Relaxed structures: RaSr2S3

One point defect at a time was put into RaSr2S3: S vacancy (next to 6 Sr); Ra vacancy; Sr-on-Ra antisite. The perfect cell has 24 atoms. Its lattice was held, and the atoms relaxed.

RaSr2S3 (P-3m1), relaxed in r2SCAN (our DFT code):
{"group": "P-3m1", "cell": {"a": 4.397, "c": 10.857}, "sites": [["Ra", "1a", 0, 0, 0], ["S", "1b", 0, 0, 0.5], ["S", "2d", "1/3", "2/3", 0.1861], ["Sr", "2d", "1/3", "2/3", 0.6571]]}

RaSr2S3 (P-3m1), relaxed in PBEsol (VASP):
{"group": "P-3m1", "cell": {"a": 4.344, "c": 10.721}, "sites": [["Ra", "1a", 0, 0, 0], ["S", "1b", 0, 0, 0.5], ["S", "2d", "1/3", "2/3", 0.1856], ["Sr", "2d", "1/3", "2/3", 0.6572]]}

RaSr2S3 (P-3m1), relaxed in LDA (our DFT code):
{"group": "P-3m1", "cell": {"a": 4.294, "c": 10.612}, "sites": [["Ra", "1a", 0, 0, 0], ["S", "1b", 0, 0, 0.5], ["S", "2d", "1/3", "2/3", 0.187], ["Sr", "2d", "1/3", "2/3", 0.6566]]}

RaSr2S3 (P-3m1), relaxed in r2SCAN+D3(BJ) (our DFT code):
{"group": "P-3m1", "cell": {"a": 4.373, "c": 10.803}, "sites": [["Ra", "1a", 0, 0, 0], ["S", "1b", 0, 0, 0.5], ["S", "2d", "1/3", "2/3", 0.1865], ["Sr", "2d", "1/3", "2/3", 0.6569]]}

A neutral S vacancy (next to 6 Sr) in RaSr2S3 (P-3m1), 24-atom cell, spin-polarized, relaxed in r2SCAN (our DFT code):
{"group": "P-3m1", "cell": {"a": 8.794, "c": 10.857}, "sites": [["Ra", "1a", 0, 0, 0], ["Ra", "3e", 0, 0.5, 0], ["S", "2d", "1/3", "2/3", 0.1865], ["S", "3f", 0, 0.5, 0.5], ["S", "6i", 0.1666, 0.3331, 0.8137], ["Sr", "2d", "1/3", "2/3", 0.657], ["Sr", "6i", 0.1676, 0.3352, 0.3423]]}

A neutral S vacancy (next to 6 Sr) in RaSr2S3 (P-3m1), 24-atom cell, spin-polarized, relaxed in PBEsol (VASP):
{"group": "P-3m1", "cell": {"a": 8.689, "c": 10.721}, "sites": [["Ra", "1a", 0, 0, 0], ["Ra", "3e", 0, 0.5, 0], ["S", "2d", "1/3", "2/3", 0.1861], ["S", "3f", 0, 0.5, 0.5], ["S", "6i", 0.1661, 0.3323, 0.8127], ["Sr", "2d", "1/3", "2/3", 0.6575], ["Sr", "6i", 0.1692, 0.3385, 0.3403]]}

A neutral S vacancy (next to 6 Sr) in RaSr2S3 (P-3m1), 24-atom cell, spin-polarized, relaxed in LDA (our DFT code):
{"group": "P-3m1", "cell": {"a": 8.588, "c": 10.612}, "sites": [["Ra", "1a", 0, 0, 0], ["Ra", "3e", 0, 0.5, 0], ["S", "2d", "1/3", "2/3", 0.1875], ["S", "3f", 0, 0.5, 0.5], ["S", "6i", 0.1661, 0.3323, 0.8114], ["Sr", "2d", "1/3", "2/3", 0.6569], ["Sr", "6i", 0.1692, 0.3383, 0.3411]]}

A neutral S vacancy (next to 6 Sr) in RaSr2S3 (P-3m1), 24-atom cell, spin-polarized, relaxed in r2SCAN+D3(BJ) (our DFT code):
{"group": "P-3m1", "cell": {"a": 8.747, "c": 10.803}, "sites": [["Ra", "1a", 0, 0, 0], ["Ra", "3e", 0, 0.5, 0], ["S", "2d", "1/3", "2/3", 0.187], ["S", "3f", 0, 0.5, 0.5], ["S", "6i", 0.1665, 0.3331, 0.8133], ["Sr", "2d", "1/3", "2/3", 0.6569], ["Sr", "6i", 0.1673, 0.3346, 0.3428]]}

A neutral Ra vacancy in RaSr2S3 (P-3m1), 24-atom cell, spin-polarized, relaxed in r2SCAN (our DFT code):
{"group": "P-3m1", "cell": {"a": 8.794, "c": 10.857}, "sites": [["Ra", "3e", 0, 0.5, 0], ["S", "1b", 0, 0, 0.5], ["S", "2d", "1/3", "2/3", 0.1874], ["S", "3f", 0, 0.5, 0.5], ["S", "6i", 0.1728, 0.3456, 0.8053], ["Sr", "2d", "1/3", "2/3", 0.6513], ["Sr", "6i", 0.1643, 0.3286, 0.3379]]}

A neutral Ra vacancy in RaSr2S3 (P-3m1), 24-atom cell, spin-polarized, relaxed in PBEsol (VASP):
{"group": "P-3m1", "cell": {"a": 8.689, "c": 10.721}, "sites": [["Ra", "3e", 0, 0.5, 0], ["S", "1b", 0, 0, 0.5], ["S", "2d", "1/3", "2/3", 0.1871], ["S", "3f", 0, 0.5, 0.5], ["S", "6i", 0.1732, 0.3464, 0.8059], ["Sr", "2d", "1/3", "2/3", 0.6516], ["Sr", "6i", 0.1643, 0.3285, 0.3377]]}

A neutral Ra vacancy in RaSr2S3 (P-3m1), 24-atom cell, spin-polarized, relaxed in LDA (our DFT code):
{"group": "P-3m1", "cell": {"a": 8.588, "c": 10.612}, "sites": [["Ra", "3e", 0, 0.5, 0], ["S", "1b", 0, 0, 0.5], ["S", "2d", "1/3", "2/3", 0.1885], ["S", "3f", 0, 0.5, 0.5], ["S", "6i", 0.1731, 0.3462, 0.8048], ["Sr", "2d", "1/3", "2/3", 0.6509], ["Sr", "6i", 0.1643, 0.3286, 0.3383]]}

A neutral Ra vacancy in RaSr2S3 (P-3m1), 24-atom cell, spin-polarized, relaxed in r2SCAN+D3(BJ) (our DFT code):
{"group": "P-3m1", "cell": {"a": 8.747, "c": 10.803}, "sites": [["Ra", "3e", 0, 0.5, 0], ["S", "1b", 0, 0, 0.5], ["S", "2d", "1/3", "2/3", 0.1879], ["S", "3f", 0, 0.5, 0.5], ["S", "6i", 0.1723, 0.3446, 0.8057], ["Sr", "2d", "1/3", "2/3", 0.6515], ["Sr", "6i", 0.1643, 0.3286, 0.3381]]}

A neutral Sr-on-Ra antisite in RaSr2S3 (P-3m1), 24-atom cell, relaxed in r2SCAN (our DFT code):
{"group": "P-3m1", "cell": {"a": 8.794, "c": 10.857}, "sites": [["Ra", "3e", 0, 0.5, 0], ["S", "1b", 0, 0, 0.5], ["S", "2d", "1/3", "2/3", 0.1871], ["S", "3f", 0, 0.5, 0.5], ["S", "6i", 0.1614, 0.3227, 0.8209], ["Sr", "1a", 0, 0, 0], ["Sr", "2d", "1/3", "2/3", 0.6597], ["Sr", "6i", 0.1658, 0.3316, 0.3406]]}

A neutral Sr-on-Ra antisite in RaSr2S3 (P-3m1), 24-atom cell, relaxed in PBEsol (VASP):
{"group": "P-3m1", "cell": {"a": 8.689, "c": 10.721}, "sites": [["Ra", "3e", 0, 0.5, 0], ["S", "1b", 0, 0, 0.5], ["S", "2d", "1/3", "2/3", 0.1865], ["S", "3f", 0, 0.5, 0.5], ["S", "6i", 0.1615, 0.323, 0.821], ["Sr", "1a", 0, 0, 0], ["Sr", "2d", "1/3", "2/3", 0.6604], ["Sr", "6i", 0.1659, 0.3319, 0.3408]]}

A neutral Sr-on-Ra antisite in RaSr2S3 (P-3m1), 24-atom cell, relaxed in LDA (our DFT code):
{"group": "P-3m1", "cell": {"a": 8.588, "c": 10.612}, "sites": [["Ra", "3e", 0, 0.5, 0], ["S", "1b", 0, 0, 0.5], ["S", "2d", "1/3", "2/3", 0.1878], ["S", "3f", 0, 0.5, 0.5], ["S", "6i", 0.1611, 0.3222, 0.8203], ["Sr", "1a", 0, 0, 0], ["Sr", "2d", "1/3", "2/3", 0.6599], ["Sr", "6i", 0.1658, 0.3317, 0.3412]]}

A neutral Sr-on-Ra antisite in RaSr2S3 (P-3m1), 24-atom cell, relaxed in r2SCAN+D3(BJ) (our DFT code):
{"group": "P-3m1", "cell": {"a": 8.747, "c": 10.803}, "sites": [["Ra", "3e", 0, 0.5, 0], ["S", "1b", 0, 0, 0.5], ["S", "2d", "1/3", "2/3", 0.1873], ["S", "3f", 0, 0.5, 0.5], ["S", "6i", 0.1613, 0.3225, 0.8206], ["Sr", "1a", 0, 0, 0], ["Sr", "2d", "1/3", "2/3", 0.6597], ["Sr", "6i", 0.1658, 0.3317, 0.3408]]}
